Relaxed crystal structures

InCr3Re2Se8 (R-3m), relaxed in r2SCAN:
{"group": "R-3m", "cell": {"a": 7.51, "c": 18.848}, "sites": [["Re", "6c", 0, 0, 0.3702], ["In", "3a", 0, 0, 0], ["Cr", "9d", 0.5, 0, 0.5], ["Se", "6c", 0, 0, 0.2411], ["Se", "18h", 0.1678, 0.8322, 0.0905]]}

InCr3Tc2Se8 (R-3m), relaxed in r2SCAN:
{"group": "R-3m", "cell": {"a": 7.458, "c": 18.991}, "sites": [["Tc", "6c", 0, 0, 0.3701], ["In", "3a", 0, 0, 0], ["Cr", "9d", 0.5, 0, 0.5], ["Se", "6c", 0, 0, 0.2391], ["Se", "18h", 0.1657, 0.8343, 0.0912]]}

Mn2InMo3Se8 (R-3m), relaxed in r2SCAN:
{"group": "R-3m", "cell": {"a": 7.664, "c": 19.515}, "sites": [["Mn", "6c", 0, 0, 0.3729], ["In", "3a", 0, 0, 0], ["Mo", "9d", 0.5, 0, 0.5], ["Se", "6c", 0, 0, 0.2421], ["Se", "18h", 0.1587, 0.8413, 0.0899]]}

Mn2InW3Se8 (Cm), relaxed in r2SCAN:
{"group": "Cm", "cell": {"a": 12.47, "b": 7.296, "c": 7.967, "beta": 121.48}, "sites": [["Mn", "2a", 0, 0, 0], ["Mn", "2a", 0.2627, 0, 0.7846], ["In", "2a", 0.6065, 0, 0.8101], ["W", "2a", 0.6592, 0, 0.3629], ["W", "4b", 0.3553, 0.2956, 0.366], ["Se", "2a", 0.3553, 0, 0.5635], ["Se", "2a", 0.3931, 0, 0.1754], ["Se", "2a", 0.8609, 0, 0.1228], ["Se", "2a", 0.8827, 0, 0.6353], ["Se", "4b", 0.1085, 0.2497, 0.5634], ["Se", "4b", 0.1276, 0.2702, 0.111]]}

Mn2InCr3Se8 (R-3m), relaxed in PBEsol:
{"group": "R-3m", "cell": {"a": 7.423, "c": 18.718}, "sites": [["Mn", "6c", 0, 0, 0.3721], ["In", "3a", 0, 0, 0], ["Cr", "9d", 0.5, 0, 0.5], ["Se", "6c", 0, 0, 0.2395], ["Se", "18h", 0.1597, 0.8403, 0.0945]]}

Cd2InMo3Se8 (R-3m), relaxed in r2SCAN:
{"group": "R-3m", "cell": {"a": 7.888, "c": 19.45}, "sites": [["Cd", "6c", 0, 0, 0.3749], ["In", "3a", 0, 0, 0], ["Mo", "9d", 0.5, 0, 0.5], ["Se", "6c", 0, 0, 0.2375], ["Se", "18h", 0.1533, 0.8467, 0.0916]]}
